Monoclinic Hf2ThO3I6 from first principles

Hf2ThO3I6 was built from ThOI2 (R3m; itself a constructed crystal) by replacing 66.7% of the Th by Hf in an ordered pattern.

Method
The geometry is from r2SCAN+D3(BJ) (our DFT code, 500 eV cutoff) under symmetry constraints. Values from the hybrid HSE06+D3(BJ) (our DFT code) and rVV10 (our DFT code) follow a separate relaxation.

Computing times, on virtual CPUs of a shared AMD EPYC server
Method | k-points | One run
r2SCAN+D3(BJ) (our DFT code) | 4×4×3 | 1.9 min on 1 CPU
rVV10 (our DFT code) | 4×4×3 | 76 s on 1 CPU
SCAN (VASP) | 4×4×3 | not given
DD-RSH-CAM+SOC (our DFT code) | 3×3×2 | 7 min on 6 CPUs
HSE06+D3(BJ) (our DFT code) | 3×3×2 | 83 s on 2 CPUs
One run is the wall time to compute the 12-atom cell from scratch, at fixed geometry with those k-points, plus any analysis of its bands, orbitals and charges, which differs between methods. One run of DD-RSH-CAM+SOC (our DFT code) leaves out the run for its permittivity. Semilocal runs correct the energies, forces and stresses of HSE06+D3(BJ) (our DFT code) for a coarse k-mesh, and a single run's time leaves them out.

Spin-orbit coupling is left out of the properties listed below, though the crystal holds I and Th. The formation energy's elemental references include the I2 molecule. HSE06+D3(BJ) (our DFT code): In tests on layered crystals, this functional made a layer's own lattice about 1% too small, and put the layers about 3% too close. The HSE06+D3(BJ) k-mesh is coarse, which can put its gap about 0.05 eV off.

Structure
The crystal is monoclinic (Cm). Its primitive cell in fractional coordinates:
a, b, c = 6.594, 6.594, 8.453 Å; α, β, γ = 97.47°, 97.47°, 120.02°
O 0.976 0.6665 0.0002
O 0.3331 0.3093 0.0002
O 0.6908 0.0242 0.0004
I 0.2394 0.9125 0.7173
I 0.5792 0.5728 0.7173
I 0.8988 0.2322 0.717
I 0.7679 0.7612 0.2831
I 0.0882 0.4215 0.2839
I 0.4278 0.1013 0.2831
Hf 0.9998 0.9999 0.0001
Hf 0.6666 0.3332 0.0001
Th 0.3333 0.6666 0.0004

Stability
At 0 K, r2SCAN+D3(BJ) finds no imaginary vibration at the zone centre. Its r2SCAN+D3(BJ) energy of mixing from ThOI2 and HfOI2 in the R3m structure is +18 meV/atom.

Properties
Method | Band gap (eV) | Formation energy (eV/atom) | Volume per atom (Å³) | Bulk modulus (GPa)
r2SCAN+D3(BJ) | 1.52 | −2.227 | 25.61 | n/a
HSE06+D3(BJ) | 1.92 | n/a | 24.24 | 54
rVV10 | 1.17 | −2.159 | 26.15 | 47

In r2SCAN+D3(BJ) the gap is direct in this ordered cell; the valence edge is mainly I p; the conduction edge is mainly Hf d and Th d.